Relaxed structures from a DFT study of an O vacancy near the interface of SiO2 on Si3N4

They can include metastable forms and reference structures, such as a clean host or a free molecule. Learned potentials proposed many of the starting structures, and made any amorphous part.

A periodic cell (H22N162O149Si194, charge +1, net moment 1 μB), relaxed in HSE06:
527
Lattice="11.3 11.3 0 -11.3 11.3 0 0.0291 0.0511 25.4063" pbc="T T T"
O -5.001 10.147 0.136
O 6.302 10.151 0.145
Si -4.438 8.626 0.239
Si 6.866 8.632 0.248
Si -8.086 9.729 0.306
Si 3.215 9.737 0.314
O -0.81 10.589 0.332
O 10.496 10.592 0.33
O -2.271 5.882 0.35
N 1.793 6.482 0.352
N -0.583 7.873 0.435
O -2.288 17.198 0.365
N 1.79 17.774 0.351
N -0.585 19.174 0.438
Si -1.668 2.258 0.701
Si -1.666 13.559 0.702
O 4.996 5.925 0.792
N -7.109 8.367 0.809
N 4.192 8.374 0.816
O 5.001 17.218 0.784
N 1.676 9.275 0.882
N 1.676 20.568 0.88
O -0.222 2.959 0.957
O -0.217 14.256 0.957
Si 1.149 2.037 1.068
N -7.524 11.146 1.086
N 3.778 11.151 1.096
Si 1.153 13.333 1.073
Si -5.171 16.103 1.082
Si 6.135 16.097 1.076
N -3.004 3.099 1.295
Si 3.481 3.841 1.328
Si -5.792 10.913 1.282
Si 5.509 10.916 1.29
N -3.002 14.401 1.296
Si 3.482 15.139 1.334
Si -1.287 6.615 1.405
Si -1.29 17.919 1.413
N -5.032 12.339 1.622
N 6.269 12.341 1.63
O -8.745 13.853 1.679
O 2.556 13.852 1.69
N -6.21 14.818 1.722
N 5.093 14.818 1.726
N -4.676 7.966 1.825
N 6.625 7.969 1.832
N -2.034 12.18 1.836
N 9.265 12.179 1.834
Si -0.68 11.134 1.889
Si 10.622 11.135 1.887
N -0.091 5.516 2.009
Si 1.528 6.143 1.974
N -0.095 16.816 2.011
Si 1.526 17.439 1.974
Si -3.526 12.902 2.079
Si 7.775 12.902 2.083
N 0.677 0.891 2.219
N 0.678 12.188 2.222
N 2.719 4.973 2.341
N 2.719 16.273 2.345
N -4.185 5.288 2.423
Si -6.27 8.419 2.371
Si 5.032 8.424 2.378
N -4.189 16.588 2.43
Si 1.305 9.202 2.578
Si 1.303 20.498 2.576
Si -5.782 13.461 2.72
Si 5.52 13.463 2.728
Si -3.265 3.899 2.804
N -6.099 10.058 2.798
N 5.205 10.061 2.806
Si -3.267 15.198 2.805
Si -3.906 6.927 2.947
N -2.151 7.109 2.891
H -1.026 9.058 2.94
N -0.317 9.778 2.859
Si -7.546 11.023 2.88
Si 3.757 11.027 2.89
N -2.151 18.413 2.899
H -1.028 20.361 2.942
N -0.316 21.079 2.858
Si -3.906 18.227 2.953
N 1.476 7.552 3.082
N 1.474 18.849 3.082
N -4.227 13.851 3.414
N 7.077 13.854 3.418
Si -0.319 4.622 3.458
H 3.621 6.896 3.473
N -8.919 10.189 3.513
N 2.384 10.189 3.517
Si -0.321 15.922 3.46
H 3.622 18.188 3.466
N -6.996 12.57 3.628
N 4.309 12.572 3.639
N 0.876 3.428 3.743
N -1.808 3.851 3.738
N -6.899 7.488 3.685
N 4.402 7.494 3.692
N 0.875 14.729 3.745
N -1.811 15.153 3.74
Si 0.707 1.698 3.83
Si 2.38 4.242 3.847
Si 0.709 12.997 3.832
Si 2.379 15.542 3.851
H -1.571 1.878 4.102
H -1.571 13.176 4.1
N -0.836 1.286 4.454
Si -1.647 6.72 4.526
N -0.834 12.587 4.452
Si -1.648 18.02 4.534
N -0.141 6.001 4.645
N -4.479 7.38 4.574
N 6.823 7.382 4.58
N -0.142 17.301 4.647
N 2.411 5.668 4.731
Si 1.343 6.922 4.724
N 2.41 16.968 4.736
Si 1.34 18.22 4.725
N -9.342 12.443 4.905
N 1.96 12.444 4.907
N 3.43 3.526 4.994
N 3.428 14.826 4.998
N -2.866 5.557 5.107
Si -9.41 10.719 5.097
Si 1.893 10.72 5.101
Si -7.777 13.162 5.097
Si 3.524 13.163 5.108
N -2.865 16.857 5.114
Si -6.06 7.204 5.152
Si 5.242 7.209 5.158
H -3.882 13.762 5.198
H 7.418 13.759 5.2
Si -2.274 4.023 5.452
Si -2.271 15.323 5.456
N 0.326 10.414 5.675
N 0.323 21.715 5.677
N -2.04 7.78 5.839
Si -1.016 11.61 5.779
Si 10.28 11.61 5.782
N -2.041 19.082 5.847
Si -3.518 6.85 5.914
Si -3.518 18.149 5.92
Si 3.309 4.99 5.955
N 4.866 5.668 6.02
N -3.238 14.012 5.957
N 8.062 14.011 5.96
Si 3.307 16.289 5.961
N 4.866 16.965 6.018
N 1.862 7.698 6.213
N -8.233 10.142 6.24
N 3.071 10.144 6.244
N 1.856 18.997 6.215
N -2.379 10.682 6.272
N 8.919 10.683 6.284
H -0.462 5.01 6.363
H -5.744 10.662 6.42
H 5.555 10.669 6.432
H -0.455 16.305 6.363
N -6.24 8.271 6.55
N 5.065 8.276 6.557
N -1.132 4.307 6.651
N -7.119 12.827 6.674
N 4.178 12.834 6.688
N -1.128 15.605 6.653
Si -7.947 8.521 6.793
Si 3.357 8.525 6.796
Si -2.008 9.084 6.886
Si -2.012 20.384 6.894
Si -7.017 11.126 6.96
Si 4.281 11.132 6.974
N -0.576 0.848 7.325
N -0.571 12.15 7.32
N 2.284 5.172 7.368
N -4.298 6.554 7.391
Si 0.354 10.639 7.379
N 2.286 16.47 7.378
Si -5.508 16.574 7.429
Si 5.792 16.572 7.427
N -4.299 17.857 7.397
Si 0.349 21.936 7.381
Si -3.83 13.79 7.546
Si 7.465 13.79 7.548
N -5.237 14.845 7.646
Si 1.835 6.795 7.738
N -3.608 9.161 7.732
Si -3.32 10.894 7.742
N 6.063 14.844 7.652
Si 1.834 18.093 7.742
Si -4.973 8.133 7.84
Si 6.327 8.137 7.85
N 7.695 9.165 7.751
Si 7.983 10.899 7.757
N -0.544 9.284 7.948
N -4.505 12.169 7.912
N 6.798 12.171 7.923
N -0.547 20.584 7.956
N -9.676 11.506 8.147
N 1.631 11.509 8.142
Si -6.621 13.843 8.067
Si 4.677 13.848 8.088
Si -1.05 3.798 8.238
Si -1.045 15.095 8.241
N 0.582 3.157 8.268
N 3.17 7.691 8.327
N 0.589 14.458 8.272
N 3.166 18.997 8.327
Si 0.529 1.495 8.407
Si 0.534 12.795 8.409
N -2.376 2.72 8.508
N -2.372 14.017 8.502
Si 1.955 4.064 8.614
Si 1.96 15.363 8.632
N -7.085 10.841 8.692
N 4.217 10.845 8.704
N 4.907 16.844 8.847
N 4.906 5.541 8.851
N 0.59 6.955 8.939
N -8.041 14.378 8.857
N 3.269 14.388 8.885
N 0.589 18.25 8.945
N -2.424 11.163 9.183
N 8.879 11.179 9.203
Si -5.635 11.668 9.225
Si 5.663 11.675 9.238
Si 0.241 8.608 9.293
Si 0.235 19.9 9.299
Si 4.302 7.017 9.437
Si -8.702 10.955 9.419
Si 2.594 10.972 9.431
Si 4.301 18.317 9.434
N -5.676 8.144 9.456
N 5.624 8.147 9.467
N -1.076 4.855 9.586
Si -1.889 12.758 9.572
Si 9.409 12.775 9.586
N -1.075 16.157 9.588
H -6.01 16.288 9.607
H 5.279 16.285 9.605
N -6.21 13.156 9.694
N 5.096 13.162 9.712
N 1.693 9.55 9.862
N 1.686 20.85 9.872
N -0.209 1.286 9.982
N -0.21 12.566 9.968
H -1.956 4.915 10.074
H -1.924 16.132 10.131
N 1.703 4.828 10.15
Si 0.246 5.745 10.19
N 1.711 16.127 10.168
Si 0.251 17.036 10.2
N -4.831 10.652 10.294
N 6.474 10.662 10.309
Si -7.742 13.586 10.378
Si 3.565 13.597 10.416
Si -3.246 11.186 10.672
Si 8.057 11.195 10.69
N -8.885 12.282 10.663
N 2.409 12.295 10.668
Si -5.413 9.134 10.829
Si 5.886 9.143 10.84
N -0.394 8.682 10.887
N -0.401 19.984 10.894
N 3.861 6.487 11.033
H -2.5 7.041 11.032
N -2.857 12.882 10.97
N 8.455 12.899 10.996
N 3.858 17.796 11.028
H -2.497 18.326 11.022
Si 0.687 0.862 11.346
Si 2.916 5.024 11.331
Si 0.653 12.16 11.367
Si 2.929 16.321 11.352
Si 1.173 9.213 11.456
Si 1.163 20.514 11.463
N -7.663 14.756 11.682
N 3.67 14.774 11.718
N -0.133 6.253 11.832
Si -1.326 7.541 11.76
N -0.123 17.558 11.835
Si -1.332 18.828 11.76
O -4.23 8.749 11.912
O 7.077 8.759 11.914
N -6.805 9.159 11.902
N 4.494 9.167 11.914
N -2.582 10.769 12.228
Si -7.53 7.636 12.31
Si 3.768 7.641 12.308
N -10.375 10.689 12.276
N 0.954 10.675 12.27
N 8.728 10.784 12.25
N 2.042 8.011 12.389
N 2.044 19.342 12.418
Si -2.214 12.483 12.481
Si 9.084 12.495 12.504
N -0.475 1.654 12.623
N -0.509 12.896 12.592
O 2.203 5.385 12.767
O 2.241 16.735 12.781
Si 1.153 6.62 12.921
O 5.604 16.038 12.94
Si 1.156 17.928 12.928
Si -3.838 9.938 12.993
Si 7.463 9.939 13.007
N -5.192 11.063 13.022
N 6.113 11.065 13.042
O -5.774 16.016 12.955
Si -6.817 14.783 13.205
N -1.685 8.164 13.315
Si -6.652 10.221 13.294
Si 4.631 10.242 13.309
Si 4.532 14.829 13.26
N -1.719 19.443 13.311
H -1.122 8.984 13.511
O -8.012 11.088 13.482
O 3.28 11.117 13.507
H -1.126 20.231 13.545
O -3.271 12.964 13.65
O -5.929 13.524 13.623
O 5.437 13.548 13.603
N -6.643 7.054 13.75
O 8.076 12.947 13.716
N 4.634 7.046 13.751
Si -9.564 10.738 13.761
Si 1.717 10.747 13.786
Si -5.29 5.965 13.912
O -3.844 6.753 13.883
Si -4.786 12.444 13.948
Si -5.331 17.244 13.92
O -3.88 18.023 13.895
Si 6.527 12.445 13.973
Si 0.153 1.898 14.149
Si 0.119 13.181 14.133
O 1.174 14.392 14.211
O 3.393 3.595 14.505
O 0.848 6.877 14.506
Si -2.884 7.935 14.513
O 0.815 18.215 14.499
Si -2.911 19.21 14.515
N -3.715 9.441 14.645
O 0.947 11.872 14.611
O -10.207 11.985 14.57
O 3.598 15.019 14.616
O 1.525 9.425 14.668
N 7.574 9.425 14.651
O 1.433 20.791 14.709
N -6.431 9.549 14.884
N 4.857 9.541 14.888
Si -6.786 7.927 15.232
Si 4.515 7.919 15.239
O -1.051 13.434 15.196
O -0.882 2.339 15.27
O -5.099 5.175 15.325
O -5.161 16.433 15.323
Si 2.242 14.589 15.428
Si 1.503 19.35 15.445
Si 2.232 3.182 15.527
Si 1.534 8.025 15.45
O -4.893 11.831 15.46
O 6.414 11.818 15.479
Si -4.998 10.193 15.622
Si 6.291 10.177 15.628
O 3.051 7.628 15.832
O 3.029 18.984 15.788
O -2.185 7.73 15.954
O -2.203 19.022 15.951
O -5.706 7.397 16.341
O 5.633 7.386 16.314
O -8.851 13.115 16.347
O 2.413 13.175 16.257
O 1.408 4.29 16.374
O 1.541 15.674 16.461
Si -5.001 5.973 16.722
Si -4.989 17.251 16.709
Si -1.055 13.273 16.797
O -0.803 17.075 16.84
Si -1.016 1.998 16.866
O -0.869 5.729 16.857
O 0.82 8.227 16.875
O 0.81 19.521 16.883
O 8.777 12.864 17.115
O 6.145 9.931 17.233
O -5.144 9.966 17.231
O -2.549 12.854 17.168
Si -2.016 18.059 17.234
O 0.103 0.918 17.256
Si -2.036 6.786 17.25
O 0.083 12.24 17.267
O -3.493 17.363 17.318
Si 0.164 4.654 17.447
O -3.518 6.124 17.361
Si 1.688 12.184 17.375
Si 0.22 15.957 17.406
O -9.327 10.521 17.549
O 1.967 10.561 17.477
Si -9.606 12.122 17.48
O -0.696 14.647 17.525
O -0.683 3.317 17.694
O -5.858 16.419 17.744
O 5.447 16.405 17.738
Si 1.219 9.242 18.096
Si 1.208 20.486 18.132
O -6.653 14.101 18.397
O 4.682 14.073 18.391
Si 7.973 13.071 18.509
Si 5.835 10.75 18.604
Si -5.458 10.765 18.613
O 6.853 11.971 18.641
Si -3.331 13.09 18.55
O -4.048 14.543 18.583
O 7.274 14.53 18.552
O -1.636 7.501 18.657
O -0.207 9.681 18.73
O -4.465 11.999 18.701
O 2.263 12.846 18.738
Si -5.514 15.21 18.745
Si 5.799 15.192 18.731
O -1.667 18.786 18.654
O 4.387 11.448 18.752
O -6.914 11.463 18.762
O -9.044 12.832 18.812
O -0.213 20.953 18.75
O 0.673 5.124 18.878
O 0.595 16.381 18.903
Si 3.826 12.92 19.141
O 2.101 8.395 19.188
Si -7.46 12.931 19.178
O 2.09 19.636 19.205
Si -1.322 8.838 19.549
Si -1.343 20.109 19.555
O -2.263 12.805 19.716
O 9.055 12.768 19.66
O -2.743 9.562 19.77
O 8.55 9.557 19.769
O -5.264 9.83 19.923
O 6.035 9.836 19.929
O 3.845 6.573 20.221
O -5.561 15.931 20.178
O 5.764 15.907 20.17
O 3.845 17.833 20.226
Si 0.776 4.978 20.497
Si 2.516 7.484 20.483
Si 0.742 16.24 20.505
Si 2.512 18.727 20.502
O 1.88 3.817 20.711
O -7.347 13.403 20.711
O 3.921 13.372 20.684
O 1.85 15.084 20.723
O 1.328 6.447 20.928
Si -3.932 9.831 20.854
Si 7.367 9.839 20.855
O 1.319 17.703 20.945
Si 4.848 5.623 21.092
O -0.697 8.741 21.053
Si 4.856 16.882 21.088
O -0.722 20.013 21.062
O -0.62 4.539 21.249
Si -2.337 12.282 21.246
Si 8.981 12.279 21.205
O -0.646 15.817 21.282
Si 3.155 3.248 21.531
O -3.639 11.313 21.488
O 7.669 11.331 21.466
Si 3.137 14.514 21.516
O 10.241 11.339 21.574
O -1.068 11.352 21.598
O 2.877 8.471 21.722
O 2.875 19.731 21.728
O -2.311 2.405 21.974
O 4.012 4.548 21.977
O -5.495 6.505 21.984
O 5.807 6.541 21.98
O -4.042 8.697 22.001
O 7.266 8.72 22.018
O -2.341 13.692 22.045
O 4.014 15.803 21.958
Si -0.466 9.954 22.139
Si -0.471 21.239 22.13
O 1.11 21.537 22.343
Si -1.248 3.552 22.425
O 1.11 10.263 22.367
Si -1.262 14.838 22.463
O 2.655 13.745 22.825
O -8.64 13.772 22.827
Si -4.49 7.393 22.877
Si 6.815 7.41 22.885
O -0.009 2.694 22.98
Si -9.121 9.193 22.964
Si 2.183 9.215 22.97
O -0.019 13.977 23.008
O -3.203 6.493 23.282
O -3.206 17.795 23.286
O -1.174 9.464 23.501
O -1.174 20.773 23.501
O -1.981 4.326 23.646
Si 1.401 2.954 23.686
O 1.448 4.632 23.747
Si 1.403 14.235 23.689
O -1.979 15.629 23.682
O 1.451 15.914 23.75
O 1.274 8.154 23.798
O 1.262 19.444 23.798
O 3.672 6.553 24.014
O 3.668 17.84 24.01
O -8.095 9.825 24.06
O 3.213 9.837 24.068
Si -2.961 5.357 24.425
N -5.195 7.785 24.388
N 6.109 7.791 24.398
Si -2.967 16.665 24.438
Si 2.535 5.515 24.587
Si 2.532 16.802 24.588
H -1.754 1.833 24.732
H -1.754 13.128 24.736
O 1.485 1.901 24.912
O 1.497 13.189 24.921
O -4.37 4.764 25.014
O -4.377 16.07 25.02
Si -6.599 7.162 25.133
Si 4.703 7.171 25.14
Si -1.347 9.271 25.092
Si -1.345 20.574 25.093
O 3.343 4.243 25.187
O 3.345 15.537 25.193
Si 1.072 8 25.389
O -2.865 8.881 25.352
O 8.438 8.889 25.356
Si 1.07 19.292 25.39
